Relaxed structures from a DFT study of interstitial F in amorphous In-Ga-Zn oxide (In:Ga:Zn = 2:3:1)

They can include metastable forms and reference structures, such as a clean host or a free molecule. Learned potentials proposed many of the starting structures, and made any amorphous part.

A periodic cell (FGa36In24O102Zn12, charge -1), relaxed in r2SCAN:
175
Lattice="12.9451 0 0 0 12.9451 0 0 0 12.9451" pbc="T T T"
Ga 3.494 9.157 0.104
In 12.927 3.454 0.181
In 2.835 5.677 0.236
O 0.196 1.281 0.333
O 10.273 9.169 0.31
O 5.621 0.038 0.394
O 11.906 5.289 0.384
In 7.711 0.202 0.606
O 7.14 3.444 0.584
O 0.736 11.582 0.566
Ga 12.737 6.895 0.659
O 9.341 1.72 0.91
O 6.471 6.434 0.893
O 1.742 4.032 1.043
Zn 5.395 3.503 1.197
O 0.046 9.248 1.433
In 1.808 0.6 1.522
O 1.462 6.893 1.52
O 6.883 9.272 1.461
In 8.105 7.578 1.632
In 11.2 1.084 1.723
O 4.162 4.934 1.709
O 4.07 2.268 1.779
O 8.894 5.378 1.874
Ga 8.126 2.715 1.982
O 11.824 3.053 2.037
Ga 10.949 8.923 2.013
O 3.153 9.361 1.967
O 8.411 11.761 2.022
O 11.623 7.178 2.149
In 10.918 5.099 2.324
Ga 12.891 11.123 2.254
In 5.14 0.542 2.418
O 7.085 1.278 2.409
Ga 2.861 3.543 2.444
O 11.129 10.702 2.538
Ga 1.492 8.646 2.552
Zn 5.476 6.021 2.737
Ga 7.124 10.599 2.693
O 3.143 12.534 2.831
O 12.809 12.944 2.769
O 9.399 8.465 2.957
Ga 3.722 10.735 3.116
O 5.474 11.367 3.08
O 1.803 2.056 3.182
Zn 0.914 5.902 3.295
O 6.394 4.212 3.406
O 1.146 10.366 3.429
O 8.953 3.364 3.503
Zn 0.078 3.022 3.641
O 10.426 0.749 3.693
Ga 8.155 5.124 3.659
O 7.204 6.758 3.678
In 9.693 11.709 3.724
O 2.292 4.657 3.867
O 12.322 4.863 3.909
O 1.124 7.661 4.072
O 8.144 10.442 4.264
O 4.893 1.573 4.415
O 4.532 6.615 4.39
O 9.749 5.899 4.509
Ga 12.345 0.131 4.637
Ga 9.593 7.758 4.627
In 2.804 0.846 4.744
Ga 5.605 3.285 4.757
O 3.3 10.228 4.892
In 9.243 1.932 5.013
Ga 3.329 5.483 5.14
O 12.568 1.877 5.16
O 11.139 8.636 5.177
Ga 1.52 10.742 5.219
O 11.231 11.736 5.256
O 1.134 12.529 5.282
O 7.995 0.323 5.422
Ga 12.914 8.039 5.435
O 5.875 9.243 5.515
In 6.135 7.17 5.599
O 4.355 4.105 5.834
In 11.277 5.034 5.846
Ga 7.551 9.963 5.91
O 8.332 8.093 5.997
O 4.084 12.51 6.013
In 5.954 0.677 6.135
O 6.824 2.77 6.086
Ga 4.691 10.626 6.121
O 10.068 3.362 6.218
O 0.497 9.634 6.259
O 12.61 6.598 6.477
O 6.446 11.468 6.522
O 2.376 1.967 6.575
O 2.459 6.245 6.59
Ga 0.551 2.334 6.697
O 7.329 5.549 6.662
In 11.341 10.223 6.651
O 0.106 4.093 6.753
O 9.033 10.674 7.057
Ga 8.47 12.522 7.078
O 9.935 0.674 7.311
Ga 8.515 6.759 7.404
Ga 6.774 3.98 7.517
Ga 0.982 5.523 7.534
O 10.19 6.071 7.528
Zn 3.642 3.357 7.563
O 5.379 7.352 7.646
Zn 3.136 0.4 7.692
O 4.876 1.468 7.839
Zn 3.544 7.086 7.879
O 4.454 10.25 7.996
In 9.971 2.637 8.137
O 2.049 11.83 8.068
O 12.872 1.43 8.158
O 11.078 8.777 8.295
O 7.291 0.082 8.436
O 5.23 4.3 8.518
O 11.871 11.346 8.487
Zn 5.829 11.549 8.48
O 2.236 4.438 8.638
Ga 11.412 6.898 8.643
O 8.017 3.204 8.717
Zn 0.464 12.579 8.674
O 8.024 7.802 8.808
Zn 10.594 12.74 8.948
O 0.239 6.462 9
In 9.014 9.622 9.028
O 11.292 3.957 9.132
In 2.627 10.14 9.103
In 6.003 8.476 9.242
O 7.029 10.326 9.434
O 3.141 8.075 9.459
O 0.707 9.366 9.613
Ga 4.996 1.36 9.681
O 3.163 1.499 9.733
Ga 11.926 9.912 9.732
O 10.511 1.424 9.927
In 12.436 2.348 9.982
O 9.527 11.533 10.022
Ga 5.255 4.411 10.357
O 10.727 6.419 10.44
In 7.604 12.305 10.404
Ga 7.767 2.719 10.508
Ga 2.144 4.419 10.454
In 1.307 7.585 10.521
O 5.421 12.662 10.465
O 5.92 2.668 10.637
O 0.473 0.357 10.657
Ga 10.594 4.603 10.726
O 10.321 9.208 10.662
F 3.077 11.417 10.735
O 1.205 2.946 11.146
Ga 2.088 1.231 11.15
O 8.881 4.026 11.232
O 6.341 5.596 11.222
O 6.194 8.487 11.324
O 8.136 1.152 11.426
O 3.745 4.486 11.36
O 1.462 5.788 11.538
O 12.212 10.827 11.486
O 11.388 3.166 11.733
Ga 10.45 7.755 11.835
Zn 10.049 1.617 11.895
O 12.444 7.938 12.079
O 1.945 9.07 12.093
In 10.007 10.892 12.123
Ga 4.406 12.263 12.095
Ga 12.696 12.603 12.242
Ga 5.701 7.01 12.25
O 7.908 11.351 12.274
O 2.921 0.44 12.573
O 8.965 6.996 12.632
Ga 0.33 9.738 12.589
Zn 6.546 9.954 12.6
In 7.96 5.181 12.733
O 4.644 10.514 12.697
O 10.885 12.81 12.748
O 3.991 7.391 12.771

A periodic cell (FGa36In24O102Zn12, charge -1), relaxed in HSE06:
175
Lattice="12.9451 0 0 0 12.9451 0 0 0 12.9451" pbc="T T T"
Ga 3.487 9.153 0.093
In 12.925 3.441 0.186
In 2.828 5.681 0.228
O 0.199 1.281 0.34
O 10.272 9.184 0.296
O 5.618 0.021 0.405
O 11.934 5.279 0.394
In 7.702 0.191 0.61
O 7.158 3.468 0.61
Ga 12.744 6.895 0.646
O 0.73 11.584 0.563
O 9.338 1.696 0.914
O 6.485 6.43 0.907
O 1.741 4.035 1.028
Zn 5.414 3.532 1.241
O 0.045 9.249 1.416
In 1.797 0.589 1.52
O 1.461 6.896 1.507
O 6.904 9.273 1.477
In 11.193 1.081 1.727
O 4.154 4.957 1.702
In 8.1 7.569 1.654
O 4.086 2.289 1.796
O 8.916 5.369 1.891
Ga 8.135 2.698 1.982
O 11.812 3.041 2.029
Ga 10.942 8.914 1.993
O 3.15 9.367 1.953
O 8.411 11.768 2.027
O 11.624 7.18 2.126
Ga 12.886 11.116 2.239
In 10.934 5.108 2.304
In 5.133 0.554 2.41
O 7.071 1.276 2.384
Ga 2.859 3.553 2.429
Ga 1.49 8.648 2.529
O 11.135 10.68 2.542
Ga 7.125 10.612 2.697
Zn 5.469 6.022 2.765
O 3.145 12.543 2.813
O 12.788 12.934 2.761
O 9.409 8.446 2.958
Ga 3.724 10.743 3.093
O 5.472 11.373 3.061
O 1.804 2.055 3.165
Zn 0.917 5.907 3.299
O 6.379 4.221 3.426
O 1.149 10.369 3.402
O 8.921 3.345 3.518
Zn 0.069 3.011 3.632
O 10.412 0.736 3.688
Ga 8.162 5.116 3.659
O 7.213 6.75 3.688
In 9.713 11.693 3.706
O 2.306 4.673 3.855
O 12.314 4.858 3.889
O 1.109 7.677 4.049
O 8.153 10.458 4.262
O 4.891 1.582 4.411
O 4.551 6.61 4.432
O 9.743 5.894 4.534
Ga 12.359 0.118 4.632
Ga 9.598 7.751 4.632
In 2.804 0.858 4.728
Ga 5.591 3.293 4.772
O 3.305 10.237 4.865
In 9.263 1.924 5.012
O 12.577 1.861 5.156
Ga 3.327 5.483 5.151
O 11.132 8.636 5.195
Ga 1.526 10.736 5.186
O 11.235 11.733 5.251
O 1.149 12.521 5.252
Ga 12.909 8.044 5.421
O 7.974 0.37 5.451
O 5.884 9.25 5.519
In 6.154 7.185 5.612
O 4.325 4.093 5.839
In 11.288 5.028 5.84
Ga 7.553 9.979 5.902
O 8.332 8.094 5.997
O 4.082 12.521 5.974
In 5.936 0.69 6.129
O 6.784 2.785 6.112
Ga 4.687 10.639 6.1
O 10.093 3.342 6.217
O 0.495 9.643 6.23
O 12.637 6.579 6.425
O 6.447 11.483 6.503
O 2.365 1.956 6.563
O 2.476 6.252 6.604
In 11.353 10.229 6.648
Ga 0.546 2.334 6.698
O 0.111 4.093 6.746
O 7.323 5.562 6.695
O 9.022 10.681 7.057
Ga 8.444 12.527 7.082
O 9.912 0.671 7.329
Ga 8.539 6.757 7.392
Ga 6.771 3.985 7.537
Ga 0.982 5.532 7.522
O 10.215 6.08 7.515
Zn 3.627 3.357 7.577
Zn 3.135 0.381 7.657
O 5.411 7.387 7.675
O 4.867 1.422 7.852
Zn 3.567 7.133 7.869
O 4.408 10.302 7.949
In 9.97 2.629 8.136
O 2.028 11.851 8.092
O 12.868 1.448 8.167
O 11.081 8.786 8.293
O 7.283 0.045 8.46
O 5.231 4.292 8.537
O 11.857 11.348 8.487
Zn 5.84 11.505 8.463
O 2.217 4.439 8.639
O 8.026 3.199 8.721
Ga 11.396 6.904 8.667
Zn 0.445 12.595 8.693
O 8.096 7.787 8.82
O 0.227 6.484 8.976
In 9.032 9.637 9.014
Zn 10.571 12.738 8.956
O 11.273 3.943 9.14
In 2.621 10.156 9.089
In 6.103 8.405 9.29
O 3.107 8.103 9.437
O 7.035 10.289 9.427
O 0.704 9.384 9.625
Ga 4.992 1.342 9.692
Ga 11.925 9.918 9.73
O 3.174 1.534 9.768
O 10.518 1.425 9.931
In 12.429 2.353 9.988
O 9.511 11.527 10.03
Ga 5.252 4.393 10.375
O 10.719 6.411 10.447
In 7.589 12.295 10.416
Ga 7.771 2.712 10.508
Ga 2.141 4.421 10.453
In 1.308 7.596 10.495
O 5.421 12.657 10.488
O 5.929 2.658 10.628
O 0.471 0.372 10.672
Ga 10.581 4.593 10.726
O 10.323 9.21 10.654
F 3.079 11.401 10.734
O 1.19 2.956 11.144
Ga 2.086 1.246 11.162
O 8.87 4.029 11.237
O 6.331 5.584 11.241
O 8.136 1.144 11.423
O 3.737 4.486 11.358
O 6.221 8.456 11.35
O 1.482 5.814 11.516
O 12.207 10.83 11.486
O 11.385 3.17 11.737
Ga 10.443 7.763 11.834
Zn 10.049 1.606 11.896
O 12.43 7.934 12.075
O 1.935 9.057 12.095
In 10.008 10.897 12.112
Ga 4.403 12.257 12.104
Ga 12.696 12.604 12.246
Ga 5.7 6.992 12.276
O 7.912 11.351 12.275
O 2.914 0.436 12.579
Ga 0.321 9.729 12.573
Zn 6.547 9.948 12.619
In 7.969 5.185 12.742
O 8.984 6.987 12.664
O 4.643 10.501 12.685
O 3.994 7.388 12.776
O 10.89 12.803 12.754
